Relaxed structures: P213 CoSi(100) on I4/mmm Sr2ZnN2(001)

4 cells of CoSi(100) on 5 of Sr2ZnN2(001), with [001] along [2-10]; the film is strained by −1.9% and −1.9% in the plane and +1.7% along its normal. The learned potential PET-MAD placed the film on the substrate, for up to three pairs of terminations. DFT then relaxed up to 6 Å on each side of the interface, with the rest of the substrate held and the rest of the film rigid, and the same atoms of each slab alone.

The interface (48 Co, 40 N, 48 Si, 40 Sr and 20 Zn atoms), relaxed in r2SCAN+rVV10:
196
Lattice="3.8412 7.6824 0 -7.6824 3.8412 0 0 0 51.2" pbc="T T F"
Sr -7.677 3.843 6.697
Sr -3.836 3.843 6.697
Sr 0.005 3.843 6.697
Sr -3.836 7.684 6.697
Sr 0.005 7.684 6.697
N -1.917 1.92 6.987
N -5.758 5.762 6.987
N -1.917 5.762 6.987
N 1.924 5.762 6.987
N -1.917 9.603 6.987
Zn -1.919 1.922 8.807
Zn -5.76 5.763 8.807
Zn -1.919 5.763 8.807
Zn 1.922 5.763 8.807
Zn -1.919 9.604 8.807
N -1.922 1.92 10.631
N -5.763 5.762 10.631
N -1.922 5.762 10.631
N 1.92 5.762 10.631
N -1.922 9.603 10.631
Sr -3.845 3.841 10.813
Sr -0.004 3.841 10.813
Sr -3.845 7.682 10.813
Sr -0.004 7.682 10.813
Sr 3.837 7.682 10.813
Sr -1.921 1.921 13.157
Sr -5.762 5.762 13.157
Sr -1.921 5.762 13.157
Sr 1.921 5.762 13.157
Sr -1.921 9.603 13.157
N 0 0 13.353
N -3.841 3.841 13.353
N 0 3.841 13.353
N -3.841 7.682 13.353
N 0 7.682 13.353
Zn 0 0 15.18
Zn -3.841 3.841 15.18
Zn 0 3.841 15.18
Zn -3.841 7.682 15.18
Zn 0 7.682 15.18
N 0 0 17.006
N -3.841 3.841 17.006
N 0 3.841 17.006
N -3.841 7.682 17.006
N 0 7.682 17.006
Sr -1.921 1.921 17.202
Sr -5.762 5.762 17.202
Sr -1.921 5.762 17.202
Sr 1.921 5.762 17.202
Sr -1.921 9.603 17.202
Sr 0 0 19.549
Sr -3.841 3.841 19.549
Sr 0 3.841 19.549
Sr -3.841 7.682 19.549
Sr 0 7.682 19.549
N -1.921 1.921 19.745
N -5.762 5.762 19.745
N -1.921 5.762 19.745
N 1.921 5.762 19.745
N -1.921 9.603 19.745
Zn -1.921 1.921 21.572
Zn -5.762 5.762 21.572
Zn -1.921 5.762 21.572
Zn 1.921 5.762 21.572
Zn -1.921 9.603 21.572
N -1.921 1.921 23.398
N -5.762 5.762 23.398
N -1.921 5.762 23.398
N 1.921 5.762 23.398
N -1.921 9.603 23.398
Sr 0 0 23.594
Sr -3.841 3.841 23.594
Sr 0 3.841 23.594
Sr -3.841 7.682 23.594
Sr 0 7.682 23.594
Sr -1.932 1.934 25.931
Sr -1.91 5.744 25.939
N -3.856 3.836 26.01
N 0.016 3.848 26.003
Sr -5.762 5.767 25.988
Sr 1.911 5.775 25.982
N -0.003 7.68 26.006
Sr -1.904 9.606 25.989
N -3.842 7.68 26.447
N -7.672 3.848 26.46
Zn 0.053 3.837 27.813
Zn -3.899 3.888 27.822
Zn -0.034 7.667 27.816
Zn -7.636 3.864 28.291
Zn -3.773 7.705 28.26
N 0.08 3.818 29.592
N -3.902 3.934 29.604
N -0.014 7.686 29.595
Sr -2.031 1.97 29.85
Sr -1.812 5.575 30.062
Sr -5.815 5.815 30.145
Sr 1.809 5.872 30.083
N -3.757 7.727 30.147
N -0.097 0.079 30.181
Sr -1.723 9.585 30.225
Si -3.82 7.58 31.882
Co -0.05 0.303 32.092
Si -5.419 3.92 32.687
Co 1.764 4.201 32.712
Si -1.618 2.035 32.757
Co -3.878 2.248 32.781
Si 0.2 5.925 32.763
Co -2.097 6.194 32.794
Si 0.861 2.207 33.284
Si -2.921 4.192 33.289
Si 2.887 6.082 33.266
Co -4.542 5.921 33.428
Si -0.992 8.034 33.386
Co 1.302 7.798 33.55
Co -2.571 9.757 33.507
Co -0.664 3.999 33.575
Co -0.75 1.658 34.826
Co -4.625 3.638 34.833
Si -6.954 3.81 34.825
Co 1.131 5.559 34.841
Si -5.03 7.693 34.784
Si -3.108 1.9 34.883
Si -1.228 5.762 34.892
Co -2.73 7.484 34.864
Si -3.717 5.547 35.632
Si 0.142 3.592 35.667
Co -2.142 3.77 35.748
Co -5.98 5.686 35.707
Si 2.056 7.432 35.681
Si -1.795 9.362 35.672
Co -4.061 9.539 35.706
Co -0.218 7.613 35.752
Co -0.048 0.331 37.025
Co -3.895 2.255 37.032
Co 1.879 4.172 37.013
Co -1.977 6.095 37.038
Si -1.549 2.039 37.081
Si -5.392 3.965 37.073
Si 0.374 5.875 37.08
Si -3.475 7.809 37.072
Si 0.963 2.272 37.902
Co -0.611 4.017 37.949
Si -2.879 4.193 37.902
Co -4.453 5.938 37.949
Si 2.883 6.114 37.902
Co 1.309 7.858 37.949
Si -0.958 8.034 37.902
Co -2.532 9.779 37.949
Co -0.779 1.697 39.247
Co -4.62 3.617 39.247
Co 1.141 5.538 39.247
Co -2.7 7.459 39.247
Si -3.122 1.91 39.296
Si -6.963 3.83 39.296
Si -1.202 5.751 39.296
Si -5.043 7.672 39.296
Si 0.121 3.599 40.118
Si -3.721 5.52 40.118
Si 2.041 7.44 40.118
Si -1.8 9.361 40.118
Co -2.143 3.774 40.159
Co -5.984 5.695 40.159
Co -0.223 7.615 40.159
Co -4.064 9.536 40.159
Co -0.064 0.328 41.428
Co -3.906 2.248 41.428
Co 1.856 4.169 41.428
Co -1.985 6.09 41.428
Si -1.562 2.044 41.508
Si -5.403 3.965 41.508
Si 0.359 5.885 41.508
Si -3.482 7.806 41.508
Si 0.966 2.271 42.342
Co -0.61 4.019 42.324
Si -2.875 4.191 42.342
Co -4.451 5.94 42.324
Si 2.886 6.112 42.342
Co 1.311 7.86 42.324
Si -0.955 8.032 42.342
Co -2.53 9.781 42.324
Co -0.796 1.665 43.608
Co -4.637 3.586 43.608
Co 1.125 5.506 43.608
Co -2.716 7.427 43.608
Si -3.124 1.884 43.849
Si -6.965 3.805 43.849
Si -1.203 5.726 43.849
Si -5.044 7.646 43.849
Si 0.168 3.548 44.525
Co -2.114 3.787 44.456
Si -3.673 5.468 44.525
Co -5.955 5.707 44.456
Si 2.089 7.389 44.525
Co -0.194 7.628 44.456
Si -1.752 9.309 44.525
Co -4.035 9.549 44.456

The strained slab of P213 CoSi(100) alone (48 Co and 48 Si atoms), relaxed in r2SCAN+rVV10:
96
Lattice="3.8412 7.6824 0 -7.6824 3.8412 0 0 0 25.6" pbc="T T F"
Co -0.089 0.399 6.907
Si -1.648 2.082 6.866
Co -3.93 2.32 6.907
Si -5.489 4.002 6.866
Co 1.831 4.24 6.907
Si 0.273 5.923 6.866
Co -2.01 6.161 6.907
Si -3.569 7.844 6.866
Si 0.928 2.295 7.528
Si -2.914 4.215 7.528
Si 2.848 6.136 7.528
Si -0.993 8.057 7.528
Co -0.651 4.015 7.742
Co -4.493 5.935 7.742
Co 1.269 7.856 7.742
Co -2.572 9.777 7.742
Co -0.798 1.735 9.025
Si -3.139 1.943 9.04
Co -4.639 3.656 9.025
Si -6.98 3.864 9.04
Co 1.123 5.577 9.025
Si -1.218 5.785 9.04
Co -2.718 7.497 9.025
Si -5.059 7.705 9.04
Si 0.124 3.627 9.875
Co -2.149 3.794 9.93
Si -3.717 5.548 9.875
Co -5.99 5.715 9.93
Si 2.044 7.468 9.875
Co -0.229 7.636 9.93
Si -1.797 9.389 9.875
Co -4.07 9.556 9.93
Co -0.055 0.358 11.229
Co -3.896 2.279 11.229
Co 1.866 4.2 11.229
Co -1.975 6.12 11.229
Si -1.556 2.064 11.277
Si -5.397 3.985 11.277
Si 0.365 5.906 11.277
Si -3.477 7.826 11.277
Si 0.958 2.296 12.104
Si -2.883 4.216 12.104
Si 2.878 6.137 12.104
Si -0.963 8.058 12.104
Co -0.616 4.04 12.151
Co -4.457 5.961 12.151
Co 1.305 7.882 12.151
Co -2.537 9.802 12.151
Co -0.784 1.72 13.449
Co -4.625 3.641 13.449
Co 1.137 5.561 13.449
Co -2.705 7.482 13.449
Si -3.127 1.933 13.498
Si -6.968 3.854 13.498
Si -1.206 5.774 13.498
Si -5.047 7.695 13.498
Si 0.116 3.622 14.32
Si -3.725 5.543 14.32
Si 2.036 7.464 14.32
Si -1.805 9.384 14.32
Co -2.148 3.797 14.362
Co -5.989 5.718 14.362
Co -0.227 7.639 14.362
Co -4.069 9.559 14.362
Co -0.069 0.351 15.63
Co -3.91 2.272 15.63
Co 1.852 4.192 15.63
Co -1.99 6.113 15.63
Si -1.566 2.067 15.71
Si -5.407 3.988 15.71
Si 0.354 5.909 15.71
Si -3.487 7.829 15.71
Si 0.961 2.294 16.544
Co -0.614 4.042 16.526
Si -2.88 4.215 16.544
Co -4.456 5.963 16.526
Si 2.882 6.135 16.544
Co 1.306 7.884 16.526
Si -0.96 8.056 16.544
Co -2.535 9.804 16.526
Co -0.8 1.688 17.811
Co -4.641 3.609 17.811
Co 1.12 5.53 17.811
Co -2.721 7.45 17.811
Si -3.128 1.908 18.051
Si -6.97 3.828 18.051
Si -1.208 5.749 18.051
Si -5.049 7.67 18.051
Si 0.163 3.571 18.727
Co -2.119 3.81 18.658
Si -3.678 5.492 18.727
Co -5.96 5.731 18.658
Si 2.084 7.412 18.727
Co -0.198 7.651 18.658
Si -1.757 9.333 18.727
Co -4.04 9.572 18.658
